Relaxed structures from a DFT study of CH3NH2 adsorbed on Ni/Si-terminated NiSi(111)

They can include metastable forms and reference structures, such as a clean host or a free molecule. Learned potentials proposed many of the starting structures, and made any amorphous part.

A slab (CH5NNi42Si48), relaxed in rev-vdW-DF2 with the first 51 atoms held:
97
Lattice="12.2077 0 0 -3.6401 9.4845 0 0 0 25" pbc="T T F"
Si 10.925 0.632 6
Si 5.643 3.794 6
Si 0.36 6.955 6
Ni 10.224 2.833 6.214
Ni 4.942 5.995 6.214
Ni -0.341 9.156 6.214
Si 5.426 0.475 6.349
Si 0.144 3.637 6.349
Si 7.069 6.798 6.349
Si 1.746 1.488 6.425
Si 8.671 4.65 6.425
Si 3.389 7.811 6.425
Ni 3.874 2.291 6.56
Ni -1.409 5.453 6.56
Ni 5.516 8.614 6.56
Si 8.455 1.331 6.774
Si 3.172 4.492 6.774
Si -2.11 7.654 6.774
Ni 6.365 2.25 7.511
Ni 1.083 5.412 7.511
Ni 8.008 8.573 7.511
Ni -0.119 1.743 7.78
Ni 6.806 4.905 7.78
Ni 1.523 8.066 7.78
Si 9.998 2.662 8.517
Si 4.716 5.824 8.517
Si -0.567 8.985 8.517
Ni 2.372 1.702 8.731
Ni 9.297 4.863 8.731
Ni 4.015 8.025 8.731
Si 6.102 0.357 8.942
Si 4.499 2.505 8.866
Si 0.82 3.518 8.942
Si -0.783 5.667 8.866
Si 7.745 6.68 8.942
Si 6.142 8.828 8.866
Ni 8.229 1.16 9.077
Ni 2.947 4.321 9.077
Ni -2.336 7.483 9.077
Si 0.603 0.2 9.291
Si 7.528 3.361 9.291
Si 2.246 6.522 9.291
Ni 10.721 1.119 10.028
Ni 5.438 4.28 10.028
Ni 0.156 7.441 10.028
Ni 4.236 0.612 10.296
Ni -1.046 3.773 10.296
Ni 5.879 6.934 10.296
Si 2.147 1.531 11.033
Si 9.072 4.692 11.033
Si 3.789 7.854 11.033
Ni 6.724 0.554 11.226
Ni 8.367 6.877 11.229
Ni 1.421 3.731 11.279
Si 8.861 1.336 11.427
Si 3.574 4.499 11.417
Si -0.114 5.552 11.444
Si -1.708 7.678 11.407
Si 5.17 2.364 11.493
Si 6.808 8.688 11.486
Ni 0.377 0.005 11.576
Ni 7.307 3.166 11.579
Ni 2.026 6.33 11.58
Si -0.311 2.212 11.763
Si 6.608 5.384 11.801
Si 1.328 8.551 11.793
Ni 4.493 6.294 12.533
Ni -0.791 9.457 12.541
Ni 9.751 3.127 12.568
Ni -1.992 5.788 12.823
Ni 3.288 2.607 12.865
Ni 4.93 8.934 12.868
Si 6.556 0.295 13.631
Si 8.199 6.598 13.627
Ni 5.708 2.517 13.724
Si 1.267 3.405 13.684
Ni 0.46 5.663 13.669
Ni 7.38 8.828 13.708
Si 0.949 0.027 13.932
Ni -0.499 1.834 13.946
Si 7.837 3.187 13.943
Si 2.593 6.356 13.932
Si 9.507 1.222 14.046
Si 4.223 4.402 14.029
Ni 6.428 5.02 13.999
Si -1.043 7.549 14.018
Ni 1.161 8.17 13.984
Si -1.086 4.081 14.132
Si 5.844 7.225 14.241
Si 4.194 0.89 14.254
N 10.488 4.278 15.971
H 9.929 5.145 15.985
H 9.83 3.498 16.137
H 0.014 5.148 16.8
H -0.092 3.371 16.958
C -0.659 4.309 17.016
H -1.106 4.423 18.012

A slab (CH5NNi42Si48), relaxed in rev-vdW-DF2 with the first 51 atoms held:
97
Lattice="12.2077 0 0 -3.6401 9.4845 0 0 0 25" pbc="T T F"
Si 10.925 0.632 6
Si 5.643 3.794 6
Si 0.36 6.955 6
Ni 10.224 2.833 6.214
Ni 4.942 5.995 6.214
Ni -0.341 9.156 6.214
Si 5.426 0.475 6.349
Si 0.144 3.637 6.349
Si 7.069 6.798 6.349
Si 1.746 1.488 6.425
Si 8.671 4.65 6.425
Si 3.389 7.811 6.425
Ni 3.874 2.291 6.56
Ni -1.409 5.453 6.56
Ni 5.516 8.614 6.56
Si 8.455 1.331 6.774
Si 3.172 4.492 6.774
Si -2.11 7.654 6.774
Ni 6.365 2.25 7.511
Ni 1.083 5.412 7.511
Ni 8.008 8.573 7.511
Ni -0.119 1.743 7.78
Ni 6.806 4.905 7.78
Ni 1.523 8.066 7.78
Si 9.998 2.662 8.517
Si 4.716 5.824 8.517
Si -0.567 8.985 8.517
Ni 2.372 1.702 8.731
Ni 9.297 4.863 8.731
Ni 4.015 8.025 8.731
Si 6.102 0.357 8.942
Si 4.499 2.505 8.866
Si 0.82 3.518 8.942
Si -0.783 5.667 8.866
Si 7.745 6.68 8.942
Si 6.142 8.828 8.866
Ni 8.229 1.16 9.077
Ni 2.947 4.321 9.077
Ni -2.336 7.483 9.077
Si 0.603 0.2 9.291
Si 7.528 3.361 9.291
Si 2.246 6.522 9.291
Ni 10.721 1.119 10.028
Ni 5.438 4.28 10.028
Ni 0.156 7.441 10.028
Ni 4.236 0.612 10.296
Ni -1.046 3.773 10.296
Ni 5.879 6.934 10.296
Si 2.147 1.531 11.033
Si 9.072 4.692 11.033
Si 3.789 7.854 11.033
Ni 6.724 0.554 11.226
Ni 8.367 6.877 11.229
Ni 1.421 3.731 11.279
Si 8.861 1.336 11.427
Si 3.573 4.499 11.417
Si -0.114 5.552 11.444
Si -1.708 7.678 11.407
Si 5.17 2.364 11.493
Si 6.808 8.688 11.486
Ni 0.377 0.005 11.576
Ni 7.307 3.166 11.578
Ni 2.026 6.33 11.58
Si -0.311 2.212 11.763
Si 6.608 5.384 11.801
Si 1.328 8.551 11.793
Ni 4.492 6.294 12.534
Ni -0.791 9.457 12.541
Ni 9.751 3.127 12.568
Ni -1.992 5.789 12.823
Ni 3.287 2.608 12.865
Ni 4.93 8.934 12.868
Si 6.556 0.295 13.631
Si 8.199 6.598 13.627
Ni 5.708 2.517 13.724
Si 1.267 3.405 13.684
Ni 0.46 5.663 13.669
Ni 7.38 8.828 13.708
Si 0.948 0.027 13.932
Ni -0.5 1.834 13.947
Si 7.836 3.187 13.942
Si 2.592 6.356 13.933
Si 9.507 1.222 14.046
Si 4.223 4.403 14.029
Ni 6.428 5.02 13.999
Si -1.043 7.55 14.018
Ni 1.161 8.17 13.984
Si -1.086 4.082 14.132
Si 5.843 7.225 14.241
Si 4.194 0.89 14.254
N 10.48 4.279 15.969
H 9.904 5.136 15.974
H 9.838 3.488 16.14
H -0.013 5.19 16.794
H -0.086 3.413 16.97
C -0.67 4.34 17.016
H -1.122 4.456 18.009

A slab (CH5NNi42Si48), relaxed in rev-vdW-DF2 with the first 51 atoms held:
97
Lattice="12.2077 0 0 -3.6401 9.4845 0 0 0 25" pbc="T T F"
Si 10.925 0.632 6
Si 5.643 3.794 6
Si 0.36 6.955 6
Ni 10.224 2.833 6.214
Ni 4.942 5.995 6.214
Ni -0.341 9.156 6.214
Si 5.426 0.475 6.349
Si 0.144 3.637 6.349
Si 7.069 6.798 6.349
Si 1.746 1.488 6.425
Si 8.671 4.65 6.425
Si 3.389 7.811 6.425
Ni 3.874 2.291 6.56
Ni -1.409 5.453 6.56
Ni 5.516 8.614 6.56
Si 8.455 1.331 6.774
Si 3.172 4.492 6.774
Si -2.11 7.654 6.774
Ni 6.365 2.25 7.511
Ni 1.083 5.412 7.511
Ni 8.008 8.573 7.511
Ni -0.119 1.743 7.78
Ni 6.806 4.905 7.78
Ni 1.523 8.066 7.78
Si 9.998 2.662 8.517
Si 4.716 5.824 8.517
Si -0.567 8.985 8.517
Ni 2.372 1.702 8.731
Ni 9.297 4.863 8.731
Ni 4.015 8.025 8.731
Si 6.102 0.357 8.942
Si 4.499 2.505 8.866
Si 0.82 3.518 8.942
Si -0.783 5.667 8.866
Si 7.745 6.68 8.942
Si 6.142 8.828 8.866
Ni 8.229 1.16 9.077
Ni 2.947 4.321 9.077
Ni -2.336 7.483 9.077
Si 0.603 0.2 9.291
Si 7.528 3.361 9.291
Si 2.246 6.522 9.291
Ni 10.721 1.119 10.028
Ni 5.438 4.28 10.028
Ni 0.156 7.441 10.028
Ni 4.236 0.612 10.296
Ni -1.046 3.773 10.296
Ni 5.879 6.934 10.296
Si 2.147 1.531 11.033
Si 9.072 4.692 11.033
Si 3.789 7.854 11.033
Ni 6.725 0.552 11.226
Ni 1.442 3.716 11.224
Ni 8.347 6.893 11.278
Si 8.857 1.353 11.406
Si 3.579 4.499 11.425
Si -1.709 7.662 11.416
Si 5.167 2.364 11.487
Si -0.113 5.526 11.493
Si 6.808 8.712 11.454
Ni 0.38 0.007 11.583
Ni 7.302 3.167 11.579
Ni 2.025 6.329 11.58
Si -0.313 2.229 11.792
Si 6.615 5.376 11.757
Si 1.323 8.545 11.8
Ni 9.778 3.138 12.534
Ni -0.792 9.457 12.535
Ni 4.47 6.287 12.573
Ni 4.929 8.949 12.841
Ni 3.286 2.609 12.866
Ni -1.997 5.771 12.864
Si 6.548 0.274 13.617
Si 1.274 3.462 13.629
Ni 5.735 2.502 13.711
Ni 0.426 5.681 13.723
Si 8.188 6.569 13.686
Ni 7.382 8.826 13.686
Si 0.948 0.036 13.936
Si 7.874 3.18 13.934
Ni 6.428 4.988 13.932
Si 2.553 6.359 13.947
Si 9.527 1.239 13.999
Ni -0.479 1.853 13.984
Si 4.223 4.377 14.034
Si -1.064 7.565 14.028
Ni 1.139 8.184 13.999
Si 5.838 7.249 14.146
Si 4.195 0.903 14.247
Si -1.089 4.055 14.252
H 4.432 6.603 16.027
N 5.28 7.201 16.031
H 4.194 8.996 16.248
H 6.009 6.653 16.509
H 5.917 9.098 16.716
C 5.015 8.476 16.756
H 4.74 8.268 17.798
